Relaxed structures from a DFT study of C on Ga's site at the Ga core of the 90° Shockley partial in GaAs (F-43m)

They can include metastable forms and reference structures, such as a clean host or a free molecule. Learned potentials proposed many of the starting structures, and made any amorphous part.

The defect in the dipole's cell (As288CGa287, charge -1), relaxed in r2SCAN:
576
Lattice="19.6274 -19.6999 0.0151 21.968 19.6999 -0.0305 0 0 16.0337" pbc="T T T"
As 22.624 -13.533 0.007
Ga 17.996 -12.703 0.008
As 10.98 -10.255 0.013
As 17.967 -10.238 0.009
As 24.88 -10.231 0.005
Ga 20.29 -9.427 0.01
As 20.328 -6.968 0.014
As 27.206 -6.987 0.011
Ga 29.515 -6.2 0.028
Ga 8.597 -6.118 0.009
Ga 15.696 -6.135 0.007
Ga 22.649 -6.146 0.015
As 8.494 -3.657 0.01
As 15.829 -3.67 0.016
As 22.775 -3.688 0.021
As 29.563 -3.748 0.025
Ga 3.813 -2.867 0.009
Ga 18.197 -2.863 0.018
Ga 25.106 -2.863 0.025
As 18.548 -0.42 0.022
Ga 1.115 0.421 0.015
Ga 20.881 0.423 0.019
As 35.444 2.816 -0.015
As 21.157 2.873 0.017
Ga 16.624 3.662 0.03
Ga 23.496 3.703 0.019
As 16.672 6.115 0.017
As 30.603 6.105 0.011
As 23.591 6.16 0.01
Ga 18.98 6.953 0.008
Ga 25.925 6.97 0.012
Ga 32.94 6.952 -0.012
As 12.138 9.404 -0.003
As 19.01 9.408 0.003
As 25.952 9.436 0
Ga 14.441 10.182 0.01
Ga 21.311 10.25 -0.004
Ga 28.277 10.259 0.004
As 14.419 12.608 0.028
As 21.277 12.709 -0.015
As 28.249 12.727 -0.012
Ga 23.581 13.54 -0.016
As 3.46 -0.414 0.074
Ga 8.027 0.435 0.07
As 14.332 2.713 0.071
Ga 30.599 3.616 0.054
Ga 31.882 -3.032 0.153
C 14.005 0.705 0.325
As 32.449 -0.641 0.558
Ga 11.951 0.615 1.108
As 34.713 -0.628 1.726
As 12.215 -3.58 1.827
As 15.062 -0.205 1.83
As 11.019 2.857 1.847
Ga 12.172 -6.067 1.933
Ga 14.608 -2.724 1.912
Ga 8.706 7.014 1.946
As 16.98 -16.817 2.002
Ga 19.281 -15.98 2.01
As 19.168 -13.524 2.011
As 26.048 -13.501 1.99
Ga 14.47 -12.743 2.01
Ga 21.475 -12.705 2.01
As 14.468 -10.257 2.005
As 28.308 -10.257 1.996
As 21.442 -10.249 2.012
Ga 30.615 -9.498 2.013
Ga 9.816 -9.396 2.022
Ga 16.798 -9.421 2.017
Ga 23.747 -9.419 2.013
As 30.603 -7.074 2.028
As 23.781 -6.968 2.018
As 9.824 -6.9 2.009
As 16.84 -6.947 2.023
Ga 26.09 -6.15 2.018
Ga 19.182 -6.144 2.02
As 5.029 -3.666 2.021
As 19.31 -3.684 2.032
As 26.203 -3.698 2.028
Ga 35.124 -3.04 1.97
Ga 21.658 -2.855 2.025
As 21.988 -0.409 2.02
As 28.857 -0.447 2.035
Ga 4.669 0.429 2.05
Ga 24.374 0.413 2.002
Ga 39.279 0.427 1.962
Ga 17.449 0.464 1.98
As 4.246 2.877 1.995
As 17.743 2.892 2.035
As 24.655 2.866 2.012
Ga 27.038 3.649 2.032
Ga 34.152 3.572 1.989
Ga 20.053 3.714 2.022
Ga 6.498 3.76 1.963
Ga 13.228 3.78 2.005
As 27.096 6.128 2.009
As 34.108 6.077 1.984
As 13.292 6.199 1.989
As 20.134 6.161 2.013
Ga 29.444 6.933 2.033
Ga 15.585 6.977 2.019
Ga 22.448 6.99 2.011
As 15.585 9.408 2.021
As 22.476 9.447 2.002
As 29.464 9.426 2.006
Ga 17.872 10.237 2.005
Ga 24.792 10.273 2
As 17.833 12.682 1.994
As 24.764 12.734 1.991
Ga 20.116 13.523 1.988
Ga 27.082 13.571 1.995
As 20.008 15.976 1.97
Ga 22.285 16.818 1.971
As 21.97 19.276 1.976
Ga 32.908 -6.345 2.066
As 32.903 -3.942 2.135
Ga 28.526 -2.898 2.054
Ga 7.348 -2.791 2.057
As 31.725 2.792 2.089
As 7.066 -0.334 2.173
Ga 31.192 0.386 2.336
As 11.803 -0.353 3.52
Ga 11.201 -2.741 3.891
As 38.095 -0.431 3.908
Ga 35.699 0.393 3.854
Ga 9.889 3.767 3.907
As 9.861 6.204 3.925
As 20.442 -16.816 4.012
Ga 22.733 -15.987 4.016
As 15.674 -13.545 4.009
As 22.621 -13.534 4.014
Ga 17.992 -12.71 4.014
Ga 24.912 -12.707 4.009
As 10.982 -10.262 4.019
As 24.873 -10.261 4.015
As 17.968 -10.246 4.016
Ga 27.17 -9.453 4.005
Ga 13.302 -9.386 3.999
Ga 20.29 -9.429 4.016
As 20.329 -6.972 4.02
As 27.173 -7.02 4.023
As 13.318 -6.89 3.975
Ga 29.473 -6.25 4.029
Ga 15.656 -6.052 3.992
Ga 22.649 -6.142 4.021
Ga 8.674 -6 4.02
As 36.238 -3.772 4.01
As 22.775 -3.689 4.025
As 15.733 -3.551 3.986
As 8.707 -3.487 4.021
Ga 3.787 -2.873 4.011
Ga 25.103 -2.861 4.037
Ga 18.137 -2.835 4.013
As 3.462 -0.416 4.004
As 18.43 -0.391 4.043
As 25.423 -0.419 4.033
Ga 1.137 0.426 3.987
Ga 20.814 0.423 4.011
Ga 14.041 0.452 4.027
As 35.407 2.844 3.98
As 14.307 2.901 4.003
As 21.159 2.869 4.02
As 7.594 2.992 3.981
Ga 16.605 3.703 4.032
Ga 23.504 3.694 4.018
Ga 37.739 3.69 3.97
As 16.694 6.149 4.025
As 23.6 6.16 4.009
Ga 32.939 6.937 3.998
Ga 12.149 6.991 3.999
Ga 18.995 6.969 4.019
Ga 25.936 6.981 4.008
As 12.138 9.421 4.006
As 19.017 9.418 4.007
As 25.972 9.456 3.999
Ga 14.444 10.19 4.035
Ga 21.315 10.254 4.006
Ga 28.305 10.296 4.003
As 21.275 12.709 3.994
As 28.309 12.785 3.992
Ga 16.685 13.481 4.004
Ga 23.575 13.536 3.991
As 23.46 15.99 3.979
Ga 18.851 16.817 3.967
As 29.519 -3.837 4.055
Ga 31.8 -3.024 4.11
Ga 27.798 0.338 4.125
As 28.166 2.81 4.056
Ga 30.577 3.584 4.112
As 30.602 6.084 4.058
As 14.422 12.613 4.06
Ga 8.071 0.598 4.267
As 31.425 -0.69 4.441
Ga 10.33 0.598 5.247
As 34.852 -0.478 5.935
Ga 39.257 0.416 5.925
As 10.962 2.906 5.897
As 16.958 -16.824 6.008
Ga 19.266 -15.99 6.015
As 19.159 -13.529 6.021
As 26.052 -13.501 6.021
Ga 14.497 -12.708 6.012
Ga 21.468 -12.711 6.02
As 21.432 -10.253 6.024
As 28.319 -10.267 5.999
As 14.478 -10.233 6
Ga 30.618 -9.479 6.025
Ga 9.815 -9.399 6.022
Ga 16.8 -9.394 6.006
Ga 23.737 -9.424 6.017
As 30.608 -7.053 6.035
As 23.764 -6.974 6.029
As 9.826 -6.902 6.021
As 16.828 -6.92 5.995
Ga 26.074 -6.158 6.027
Ga 19.172 -6.137 6.014
Ga 12.167 -6.047 5.998
As 5.005 -3.699 6.005
As 19.288 -3.682 6.011
As 26.174 -3.717 6.045
As 12.222 -3.554 5.993
Ga 21.633 -2.86 6.017
Ga 35.086 -2.938 6.003
Ga 7.309 -2.812 6.003
Ga 28.461 -2.835 6.025
As 21.922 -0.412 6.012
Ga 4.481 0.42 6.044
Ga 24.262 0.421 6.009
As 4.244 2.883 6.005
As 17.707 2.867 6.033
As 24.624 2.869 6.028
Ga 13.238 3.729 6.011
Ga 20.028 3.69 6.022
Ga 26.996 3.685 6.032
Ga 34.207 3.662 6.022
Ga 6.509 3.761 6.008
As 20.133 6.148 6.02
As 34.148 6.136 6.001
As 13.265 6.169 6.005
As 27.077 6.154 6.02
Ga 8.721 6.994 5.952
Ga 15.564 6.965 6.03
Ga 22.447 6.975 6.014
Ga 29.424 6.957 6.036
As 15.581 9.401 6.038
As 22.475 9.434 6.007
As 29.458 9.442 6.014
Ga 17.875 10.227 6.012
Ga 24.79 10.257 6.003
As 17.841 12.67 6
As 24.755 12.717 5.993
Ga 20.118 13.533 5.995
Ga 27.069 13.546 5.989
As 20.011 15.989 5.978
Ga 22.291 16.829 5.981
As 21.991 19.29 5.961
Ga 32.903 -6.277 6.076
As 32.874 -3.856 6.121
Ga 14.626 -2.762 6.059
As 28.974 -0.47 6.088
As 6.762 -0.401 6.079
Ga 17.31 0.428 6.084
As 31.891 2.775 6.117
As 14.924 -0.316 6.183
Ga 32.556 0.366 6.268
As 10.222 -0.389 7.584
Ga 10.809 -2.775 7.902
Ga 27.632 0.352 7.905
Ga 35.953 0.385 7.898
Ga 9.874 3.768 7.912
As 20.436 -16.819 8.019
Ga 22.726 -15.989 8.018
As 15.677 -13.528 8.02
As 22.627 -13.532 8.021
Ga 17.99 -12.69 8.024
Ga 24.91 -12.674 8.015
As 10.973 -10.263 8.03
As 17.952 -10.221 8.024
As 24.882 -10.233 8.019
Ga 13.302 -9.418 8.007
Ga 20.278 -9.421 8.025
Ga 27.189 -9.436 8.005
As 20.301 -6.963 8.031
As 27.204 -6.994 8.022
As 13.344 -6.939 7.983
Ga 29.51 -6.204 8.04
Ga 8.594 -6.119 8.026
Ga 15.687 -6.12 8.022
Ga 22.622 -6.147 8.029
As 29.545 -3.759 8.03
As 36.237 -3.793 7.99
As 8.503 -3.662 8.024
As 15.808 -3.659 8.027
As 22.722 -3.694 8.037
Ga 3.815 -2.864 8.021
Ga 18.173 -2.863 8.031
Ga 25.041 -2.864 8.025
As 18.501 -0.421 8.037
As 25.279 -0.421 8.05
As 38.253 -0.436 7.976
Ga 1.122 0.421 8.029
Ga 7.933 0.403 8.048
Ga 20.827 0.421 8.024
As 28.125 2.81 8.029
As 35.444 2.821 8.006
As 7.633 2.88 7.991
As 21.143 2.867 8.033
As 14.377 3.004 8.033
Ga 23.481 3.697 8.029
Ga 37.749 3.709 7.996
Ga 16.657 3.759 8.036
As 30.589 6.068 8.03
As 9.849 6.2 7.957
As 16.722 6.189 8.031
As 23.588 6.157 8.024
Ga 32.922 6.937 8.003
Ga 12.141 6.989 8.004
Ga 19.016 6.995 8.024
Ga 25.919 6.973 8.025
As 12.138 9.414 8.008
As 19.031 9.439 8.019
As 25.949 9.437 8.015
Ga 14.436 10.209 8.041
Ga 21.328 10.266 8.01
Ga 28.275 10.255 8.019
As 21.286 12.72 7.999
As 28.247 12.723 8.002
Ga 16.69 13.47 8
Ga 23.587 13.545 7.998
As 23.481 16 7.985
Ga 18.855 16.799 7.989
As 3.463 -0.412 8.084
Ga 30.54 3.559 8.071
As 14.409 12.642 8.069
Ga 31.848 -3.02 8.175
Ga 13.901 0.63 8.314
As 32.362 -0.627 8.606
Ga 11.648 0.605 9.29
As 34.674 -0.606 9.73
As 12.229 -3.57 9.863
As 10.97 2.921 9.899
As 16.989 -16.815 10.018
Ga 19.288 -15.977 10.025
As 19.169 -13.521 10.023
As 26.05 -13.505 10.004
Ga 14.461 -12.749 10.024
Ga 21.476 -12.707 10.024
As 14.458 -10.26 10.02
As 21.436 -10.251 10.024
As 28.311 -10.261 10.008
Ga 30.627 -9.523 10.036
Ga 9.812 -9.398 10.037
Ga 16.784 -9.408 10.039
Ga 23.741 -9.426 10.025
As 30.612 -7.097 10.032
As 23.763 -6.976 10.027
As 9.823 -6.902 10.026
Ga 26.074 -6.169 10.022
Ga 12.168 -6.053 9.954
Ga 19.157 -6.14 10.043
As 5.029 -3.669 10.034
As 26.154 -3.717 10.022
Ga 35.098 -3.014 9.996
Ga 21.609 -2.858 10.048
Ga 28.464 -2.92 10.027
Ga 14.662 -2.791 10.022
As 28.685 -0.461 9.96
Ga 24.194 0.43 10.043
Ga 39.309 0.432 9.986
As 4.24 2.874 10.008
As 17.722 2.866 10.039
As 24.615 2.87 10.04
Ga 34.139 3.555 10.004
Ga 20.027 3.698 10.04
Ga 27 3.672 10.032
Ga 6.492 3.756 9.97
Ga 13.206 3.821 9.995
As 27.078 6.144 10.034
As 34.093 6.065 10
As 13.276 6.234 10.03
As 20.135 6.152 10.029
Ga 29.434 6.926 10.041
Ga 8.709 7.012 9.958
Ga 15.581 6.982 10.033
Ga 22.445 6.985 10.028
As 15.588 9.413 10.039
As 22.477 9.444 10.018
As 29.461 9.422 10.022
Ga 17.877 10.24 10.023
Ga 24.791 10.272 10.017
As 17.839 12.685 10.013
As 24.764 12.733 10.007
Ga 20.123 13.523 10.006
Ga 27.081 13.568 10.009
As 20.019 15.975 9.989
Ga 22.295 16.818 9.989
As 21.996 19.278 10.002
As 16.813 -6.928 10.057
Ga 32.893 -6.3 10.114
As 19.266 -3.681 10.063
Ga 7.346 -2.796 10.067
As 21.854 -0.406 10.075
Ga 4.661 0.427 10.069
Ga 17.476 0.413 10.078
As 31.689 2.744 10.118
As 32.852 -3.873 10.201
As 15.184 -0.384 10.168
As 7.046 -0.341 10.192
Ga 30.964 0.363 10.353
As 11.751 -0.378 11.624
Ga 35.715 0.402 11.839
Ga 11.174 -2.765 11.922
As 38.105 -0.43 11.915
Ga 9.851 3.804 11.917
As 20.447 -16.818 12.03
Ga 22.738 -15.992 12.035
As 15.674 -13.542 12.022
As 22.621 -13.54 12.03
Ga 17.993 -12.71 12.026
Ga 24.911 -12.717 12.024
As 10.978 -10.267 12.035
As 24.866 -10.273 12.027
As 17.966 -10.247 12.029
Ga 27.163 -9.477 12.018
Ga 13.299 -9.392 12.017
Ga 20.287 -9.433 12.03
As 20.321 -6.976 12.034
As 27.157 -7.047 12.028
As 13.315 -6.898 11.995
Ga 29.469 -6.335 12.03
Ga 22.639 -6.151 12.033
Ga 8.669 -6.008 12.035
As 29.448 -3.925 12.016
As 36.239 -3.768 12.015
As 22.751 -3.697 12.036
As 8.693 -3.498 12.04
Ga 3.794 -2.873 12.028
Ga 25.072 -2.877 12.029
As 3.488 -0.413 12.044
As 25.322 -0.423 12.028
Ga 1.159 0.426 12.017
Ga 27.639 0.381 11.96
As 35.417 2.848 11.988
As 14.288 2.882 11.993
As 21.144 2.87 12.049
As 7.572 2.994 12
Ga 16.59 3.684 12.032
Ga 23.484 3.706 12.041
Ga 37.749 3.696 11.981
As 16.688 6.132 12.034
As 9.848 6.228 11.959
As 23.593 6.168 12.035
Ga 32.934 6.933 12.014
Ga 18.989 6.96 12.029
Ga 25.927 6.992 12.031
As 12.141 9.403 12.047
As 19.017 9.41 12.023
As 25.968 9.462 12.022
Ga 21.315 10.249 12.022
Ga 28.301 10.296 12.018
As 21.279 12.705 12.01
As 28.305 12.783 12.008
Ga 16.69 13.481 12.02
Ga 23.579 13.534 12.008
As 23.468 15.99 11.995
Ga 18.856 16.816 11.98
Ga 15.652 -6.061 12.072
As 15.721 -3.566 12.118
Ga 18.123 -2.835 12.071
Ga 20.785 0.427 12.113
As 28.14 2.817 12.054
Ga 30.567 3.588 12.122
As 30.593 6.084 12.072
Ga 12.152 6.968 12.054
Ga 14.443 10.181 12.051
As 14.428 12.608 12.074
Ga 31.665 -3.053 12.205
As 18.422 -0.391 12.167
Ga 13.992 0.439 12.174
Ga 8.056 0.603 12.281
As 31.139 -0.647 12.691
Ga 10.295 0.589 13.281
As 28.877 -0.622 13.813
As 34.812 -0.477 13.889
Ga 39.26 0.418 13.935
As 10.914 2.903 13.901
As 16.962 -16.824 14.021
Ga 19.271 -15.992 14.031
As 19.16 -13.533 14.034
As 26.047 -13.501 14.044
Ga 14.504 -12.708 14.028
Ga 21.468 -12.717 14.035
As 21.431 -10.26 14.037
As 28.313 -10.262 14.024
As 14.483 -10.236 14.017
Ga 9.814 -9.402 14.039
Ga 16.81 -9.414 14.032
Ga 23.735 -9.437 14.032
As 23.758 -6.988 14.039
As 9.821 -6.908 14.038
As 16.848 -6.948 14.033
Ga 26.068 -6.196 14.038
Ga 12.166 -6.073 14.019
Ga 19.187 -6.146 14.041
As 26.133 -3.751 14.043
As 5.004 -3.696 14.025
As 19.311 -3.69 14.041
As 12.196 -3.584 14.022
Ga 28.442 -3.025 14.013
Ga 21.655 -2.863 14.049
Ga 35.081 -2.942 13.999
Ga 7.307 -2.81 14.024
As 4.245 2.88 14.031
As 17.701 2.873 14.047
As 24.625 2.879 14.046
Ga 13.218 3.602 14.034
Ga 20.028 3.697 14.048
Ga 26.989 3.687 14.036
Ga 34.231 3.673 14.033
Ga 6.507 3.761 14.034
As 20.123 6.149 14.039
As 34.154 6.144 14.015
As 27.079 6.154 14.037
Ga 15.554 6.927 14.041
Ga 8.711 7.003 13.982
Ga 22.44 6.979 14.038
As 15.579 9.365 14.047
As 22.471 9.436 14.028
As 29.455 9.446 14.029
Ga 17.869 10.209 14.026
Ga 24.788 10.26 14.026
As 17.842 12.656 14.012
As 24.755 12.72 14.014
Ga 20.119 13.524 14.01
Ga 27.071 13.548 14.007
As 20.016 15.983 13.988
Ga 22.295 16.826 13.996
As 21.992 19.288 13.976
Ga 30.617 -9.488 14.053
As 30.607 -7.061 14.057
Ga 32.905 -6.299 14.082
As 32.872 -3.871 14.13
As 6.814 -0.391 14.145
As 21.977 -0.417 14.061
Ga 4.516 0.419 14.09
Ga 24.307 0.431 14.056
As 31.907 2.807 14.127
As 13.272 6.076 14.059
Ga 29.424 6.966 14.05
Ga 14.554 -2.722 14.186
Ga 17.256 0.458 14.189
Ga 32.556 0.406 14.358
As 14.761 -0.182 14.524
As 10.353 -0.378 15.601
Ga 10.8 -2.792 15.918
Ga 35.922 0.369 15.889
Ga 9.895 3.776 15.935
As 20.435 -16.819 16.039
Ga 22.726 -15.99 16.041
As 15.679 -13.533 16.037
Ga 24.906 -12.673 16.035
Ga 13.313 -9.423 16.026
Ga 27.186 -9.431 16.029
As 13.353 -6.948 16.001
As 36.242 -3.798 15.984
As 25.513 -0.421 15.995
As 38.233 -0.437 15.97
Ga 27.924 0.398 16.005
As 28.194 2.849 16.016
As 7.651 2.896 16.019
Ga 37.749 3.704 16.01
As 9.849 6.205 15.982
Ga 12.144 6.977 16.019
Ga 16.692 13.461 16.007
As 23.476 15.997 16.004
Ga 18.858 16.798 15.992
